Relaxed point defects in PtTe2Cs2 (Immm)

Each is one defect in a periodic cell, named by the atoms that it adds and removes. Nearby atoms may have rearranged, and its site needn't be the most stable one. Unless it was free, the lattice is the bulk crystal's, which may come from another functional.

Te in place of one Cs atom (Cs19Pt10Te21, charge -2, atomic moments summing to 0.6 μB), relaxed in r2SCAN+rVV10:
50
Lattice="5.5919 4.154 10.08 -11.1837 0 8.064 -5.5919 -12.4619 2.016" pbc="T T T"
Te -4.087 -8.345 1.986
Te -5.597 -5.778 3.954
Te -5.622 -2.32 4.037
Te -5.633 -10.913 4.074
Cs -2.245 -4.275 4.075
Pt -0.064 -0.173 4.059
Cs -3.308 -8.345 5.601
Cs -7.746 -8.243 5.956
Pt -5.599 -4.068 6.013
Cs -3.296 0 6.024
Te -0.005 -1.806 6.194
Te -5.579 -10.71 7.903
Te -5.518 -5.859 7.976
Pt -0.065 0.126 8.03
Cs -13.439 -12.283 8.123
Pt -11.04 -8.283 8.056
Cs -8.882 -4.171 8.088
Te -5.566 -2.362 8.076
Pt -11.246 -0.16 8.106
Cs -2.192 -4.188 8.164
Cs -3.354 -8.378 9.887
Cs -7.725 -8.284 9.973
Pt -5.587 -4.153 10.04
Te -0.031 -1.581 10.05
Cs -7.891 0.134 10.017
Te -0.004 1.845 10.025
Te -11.046 -9.983 10.084
Te -11.067 -6.589 10.106
Te -11.197 -1.894 10.129
Cs -3.368 0.053 10.072
Te -0.04 -6.693 10.179
Cs 3.315 -0.175 10.155
Te -5.646 -2.415 12.049
Pt -11.058 -8.298 12.129
Te -5.584 -5.893 12.052
Cs -2.225 -4.139 12.106
Pt -0.055 0.143 12.063
Te -5.538 2.373 12.09
Cs -8.968 -4.178 12.271
Cs -3.376 -8.375 14.043
Cs -7.816 -8.267 14.104
Pt -5.573 -4.147 14.077
Cs -7.878 -0.021 14.103
Cs -3.351 0.01 14.084
Te -11.15 -6.598 14.217
Te -5.481 -5.868 16.102
Te -5.532 -2.41 16.09
Te -5.578 2.31 16.144
Pt -11.183 -8.399 16.173
Cs -8.899 -4.159 16.537

Cs in place of one Te atom (Cs21Pt10Te19, charge +1), relaxed in r2SCAN+rVV10:
50
Lattice="5.5919 4.154 10.08 -11.1837 0 8.064 -5.5919 -12.4619 2.016" pbc="T T T"
Cs -5.774 -9.959 4.011
Te -5.591 -6.008 4.002
Te -5.612 -2.552 4.033
Pt 0.008 -0.31 3.98
Cs -2.224 -4.215 4.064
Cs -7.821 -0.011 6.026
Cs -3.366 -0.024 6.047
Pt -5.575 -4.28 6.056
Te -0.026 -1.826 6.129
Cs -3.207 -8.067 6.226
Cs -8.02 -7.942 6.298
Te -5.628 -10.741 7.796
Pt -0.032 0.058 7.94
Cs -8.924 -4.155 8.008
Te -5.549 -2.493 8.018
Pt -11.171 -8.308 8.077
Cs -2.195 -4.293 8.07
Pt -11.163 -0.356 8.099
Te -5.562 -5.911 8.162
Cs -14.369 -8.005 9.866
Te -0.004 -1.691 9.925
Cs -7.861 -0.108 10.038
Cs 3.35 0.026 10.047
Te -11.211 -10.023 10.113
Cs -7.749 -8.404 10.134
Cs -3.363 -8.43 10.125
Te -11.027 -6.567 10.082
Pt -5.58 -4.134 10.108
Te -11.161 -1.962 10.094
Cs -3.407 0.029 10.069
Te -0.021 1.691 10.068
Te -0.01 -6.628 10.34
Cs -2.399 -3.783 11.833
Pt -0.007 -0.094 12.05
Pt -11.14 -8.283 12.124
Te -5.47 -5.864 12.138
Cs -8.898 -4.217 12.136
Te -5.694 -2.379 12.108
Cs 2.26 3.954 12.138
Cs -7.769 -8.311 14.131
Te -11.067 -6.543 14.137
Pt -5.59 -4.117 14.129
Cs -3.364 -0.061 14.076
Cs -7.926 -0.04 14.077
Te -11.197 -9.974 14.167
Te -5.584 2.33 16.006
Te -5.51 -5.876 16.118
Cs -8.949 -4.312 16.143
Te -5.753 -2.403 16.148
Pt -11.166 -8.25 16.205

Cs in place of one Te atom (Cs21Pt10Te19, charge +3), loosely relaxed in r2SCAN+rVV10:
50
Lattice="5.5919 4.154 10.08 -11.1837 0 8.064 -5.5919 -12.4619 2.016" pbc="T T T"
Te -0.295 -1.763 2.036
Cs -6.014 -10.108 3.998
Te -5.578 -6.044 4.02
Cs -2.26 -4.219 4.09
Te -5.623 -2.591 4.06
Pt 0.143 -0.346 4.104
Te -0.004 1.622 5.847
Cs -7.656 0.007 5.997
Pt -5.573 -4.319 6.074
Cs -3.371 -0.063 6.073
Cs -3.259 -8.121 6.175
Te 0.083 -1.779 6.222
Cs -8.011 -7.878 6.323
Cs -8.926 -4.113 8.034
Te -5.534 -2.519 8.018
Pt -11.011 -0.417 7.993
Pt -11.169 -8.242 8.066
Cs -2.209 -4.299 8.097
Pt 0 0.045 8.052
Te -5.534 -5.939 8.183
Cs -14.343 -8.03 9.926
Te 0.012 -1.729 9.985
Cs -7.839 -0.125 9.998
Cs -3.423 0.01 10.04
Cs 3.336 0.015 10.018
Te -11.19 -9.972 10.092
Cs -3.356 -8.464 10.137
Cs -7.737 -8.403 10.15
Te -11.025 -6.518 10.066
Pt -5.593 -4.146 10.106
Te -0.065 1.674 10.135
Te 0.046 -6.744 10.294
Cs -2.453 -3.764 11.837
Pt -11.156 -8.226 12.084
Te -5.511 -5.856 12.133
Cs -8.932 -4.178 12.098
Te -5.729 -2.381 12.082
Pt -0.01 -0.125 12.091
Cs -3.32 -0.118 14.005
Te -11.208 -9.954 14.085
Cs -7.832 -8.265 14.146
Te -11.121 -6.5 14.104
Pt -5.582 -4.095 14.112
Cs -7.798 -0.013 14.073
Cs -3.625 -8.427 14.179
Te -5.422 2.374 15.904
Pt -11.132 -8.247 16.101
Te -5.456 -5.813 16.13
Te -5.738 -2.371 16.123
Cs -8.887 -4.346 16.156

Cs in place of one Te atom (Cs21Pt10Te19, charge -1), loosely relaxed in r2SCAN+rVV10:
50
Lattice="5.5919 4.154 10.08 -11.1837 0 8.064 -5.5919 -12.4619 2.016" pbc="T T T"
Cs -2.145 -4.011 4
Cs -5.58 -10.299 4.084
Te -5.505 -6.018 4.069
Te -5.61 -2.503 4.129
Pt -0.028 -0.266 4.193
Cs -3.294 -0.079 6.043
Te -0.038 1.741 5.98
Pt -5.591 -4.278 6.11
Cs -7.93 -0.068 6.086
Cs -7.943 -8.08 6.246
Cs -3.224 -8.101 6.302
Te -0.054 -1.932 6.421
Pt -11.16 -8.318 8.028
Cs -9.039 -3.981 7.966
Cs -2.274 -4.377 8.066
Te -5.567 -2.488 8.062
Pt -0.025 0.088 8.113
Te -5.664 -5.932 8.191
Cs -14.401 -8.071 9.917
Te -11.212 -10.055 10.033
Te -11.07 -6.514 9.975
Te 0.027 -1.689 10.05
Cs -3.359 0.018 10.02
Cs 3.411 0.175 9.992
Te -0.022 -6.586 10.132
Pt -5.615 -4.154 10.124
Te -11.151 -1.648 10.051
Cs -7.823 -0.064 10.055
Cs -3.292 -8.489 10.193
Cs -7.803 -8.394 10.194
Te -0.034 1.747 10.206
Cs -2.302 -3.963 11.921
Pt -11.17 -8.271 11.999
Te -5.545 -5.897 12.131
Cs -8.993 -4.024 12.069
Te -5.642 -2.402 12.107
Pt 0.032 -0.073 12.157
Cs 2.277 4.041 12.167
Te -11.217 -9.972 14.029
Te -11.125 -6.5 13.985
Cs -8.012 -0.152 14.012
Cs -3.298 -0.135 14.002
Pt -5.566 -4.148 14.118
Cs -7.833 -8.303 14.208
Te -5.616 2.208 15.696
Pt -11.178 -8.216 16.04
Te -5.488 -5.913 16.113
Cs -8.91 -4.363 16.139
Te -5.692 -2.411 16.12
Pt -5.589 3.908 17.934

Cs in place of one Te atom (Cs21Pt10Te19, charge +2, atomic moments summing to 0.6 μB), relaxed in r2SCAN+rVV10:
50
Lattice="5.5919 4.154 10.08 -11.1837 0 8.064 -5.5919 -12.4619 2.016" pbc="T T T"
Cs -6.189 -10.079 3.998
Te -5.604 -6.045 4.009
Te -5.634 -2.591 4.047
Pt 0.106 -0.239 4.04
Cs -2.245 -4.246 4.065
Te -0.002 1.709 5.844
Cs -7.72 0.013 6.005
Pt -5.577 -4.316 6.064
Te 0.018 -1.795 6.126
Cs -3.356 -0.029 6.059
Cs -3.23 -8.136 6.168
Cs -8.021 -7.856 6.369
Cs -8.917 -4.128 8.048
Te -5.534 -2.511 8.01
Pt -0.008 0.031 7.981
Pt -11.162 -8.284 8.065
Cs -2.182 -4.29 8.057
Pt -11.084 -0.332 8.058
Te -5.518 -5.923 8.182
Cs -14.38 -8.085 9.923
Te 0.037 -1.722 9.945
Cs -7.844 -0.077 10.017
Cs 3.355 0.023 10.05
Te -11.178 -10.008 10.094
Cs -3.352 -8.429 10.137
Te -11.054 -6.554 10.07
Pt -5.575 -4.136 10.11
Te -11.255 -1.875 10.115
Cs -3.414 0.007 10.05
Te -0.053 1.658 10.086
Cs -7.749 -8.373 10.168
Te 0.039 -6.666 10.302
Cs -2.449 -3.703 11.784
Pt -11.142 -8.271 12.102
Te -5.45 -5.853 12.149
Cs -8.907 -4.225 12.105
Te -5.738 -2.371 12.093
Pt -0.011 -0.126 12.064
Cs 2.1 3.912 12.15
Te -11.187 -9.979 14.131
Cs -7.783 -8.3 14.141
Te -11.099 -6.542 14.119
Pt -5.571 -4.091 14.123
Cs -3.357 -0.089 14.053
Cs -7.858 -0.017 14.09
Te -5.522 2.378 15.994
Te -5.446 -5.846 16.108
Cs -8.896 -4.322 16.134
Te -5.742 -2.376 16.141
Pt -11.139 -8.262 16.156

Pt in place of one Te atom (Cs20Pt11Te19, charge -1, atomic moments summing to 0.7 μB), relaxed in r2SCAN+rVV10:
50
Lattice="5.5919 4.154 10.08 -11.1837 0 8.064 -5.5919 -12.4619 2.016" pbc="T T T"
Te -5.577 -5.871 4.035
Cs -2.228 -4.096 4.036
Te -5.586 -2.384 4.023
Pt -5.584 -10.887 4.057
Pt 0.004 -0.023 4.063
Cs -7.751 -8.401 5.968
Cs -3.413 -8.399 5.976
Pt -5.598 -4.127 6.039
Cs -3.317 -0.034 6.031
Te 0 1.739 6.024
Te 0.009 -1.787 6.128
Cs -7.852 -0.004 6.064
Te -5.601 -5.891 8.036
Pt -11.179 -8.308 8.064
Cs -2.25 -4.18 8.097
Cs -8.966 -4.136 8.064
Te -5.611 -2.405 8.075
Pt 0.007 0.026 8.056
Te -11.183 -10.037 10.08
Cs -14.606 -8.387 10.149
Cs -7.84 -8.296 10.053
Cs -3.33 -8.334 10.058
Te -11.222 -6.57 10.073
Te 0 -6.553 10.106
Pt -5.59 -4.166 10.068
Te -11.172 -1.698 10.073
Te 0.002 -1.721 10.094
Cs -3.346 0.007 10.07
Cs 3.355 0.039 10.066
Cs -7.971 0.167 10.084
Te 0.008 1.765 10.087
Pt -11.199 -8.303 12.094
Te -5.586 -5.89 12.086
Cs -8.961 -4.124 12.098
Te -5.578 -2.429 12.071
Pt 0.001 0.018 12.107
Cs -2.167 -4.219 12.168
Te -11.174 -10.023 14.126
Cs -7.832 -8.287 14.115
Cs -3.196 -8.156 14.095
Te -11.22 -6.561 14.111
Pt -5.571 -4.157 14.102
Cs -7.85 -0.03 14.09
Cs -3.341 -0.01 14.097
Pt -11.187 -8.278 16.146
Te -5.562 -5.89 16.132
Te -5.56 -2.427 16.123
Te -5.582 2.394 16.084
Cs -8.935 -4.186 16.16
Pt -11.173 -8.291 20.145

Pt in place of one Cs atom (Cs19Pt11Te20, charge +1), relaxed in r2SCAN+rVV10:
50
Lattice="5.5919 4.154 10.08 -11.1837 0 8.064 -5.5919 -12.4619 2.016" pbc="T T T"
Te -5.513 -10.823 3.804
Te -5.627 -5.743 3.901
Pt 0.163 0.021 3.939
Te -5.529 -2.354 3.989
Cs -2.259 -4.267 4.141
Cs -3.382 -8.244 5.497
Cs -7.761 -8.245 5.913
Pt -5.587 -4.106 5.99
Te -0.038 -1.625 6.003
Cs -7.773 -0.233 6.015
Cs -3.403 0.082 6.072
Te -5.543 -10.629 7.891
Te -5.558 -5.866 7.994
Pt -0.115 0.148 7.952
Pt -11.336 -8.266 8.142
Cs -8.922 -4.185 8.123
Cs -2.187 -4.168 8.101
Te -5.525 -2.436 8.055
Cs -3.319 -8.295 9.866
Cs -7.983 -8.258 9.996
Te -0.206 -1.551 9.981
Cs -3.541 0.193 10.028
Te -0.1 1.87 9.955
Pt -14.691 -10.245 10.126
Te -11.322 -6.53 10.132
Pt -5.512 -4.169 10.062
Cs 3.228 -0.003 10.145
Pt 5.424 3.895 10.106
Te -12.079 -9.854 10.176
Te -11.194 -1.884 10.169
Cs -7.804 -0.262 10.214
Te 0.089 -6.679 10.354
Pt -0.101 0.162 11.998
Te -5.477 -5.889 12.086
Cs -2.086 -4.069 12.053
Te -5.468 -2.474 12.109
Pt -11.386 -8.198 12.174
Cs -8.864 -4.173 12.281
Cs -3.342 -8.319 14.059
Cs -7.748 -8.244 14.129
Pt -5.522 -4.173 14.144
Cs -7.836 -0.091 14.145
Cs -3.352 0.04 14.069
Te -11.272 -9.918 14.196
Te -11.031 -6.527 14.265
Te -5.589 2.282 16.102
Pt -10.98 -8.289 16.248
Te -5.564 -5.858 16.204
Te -5.529 -2.443 16.158
Cs -8.925 -4.149 16.763
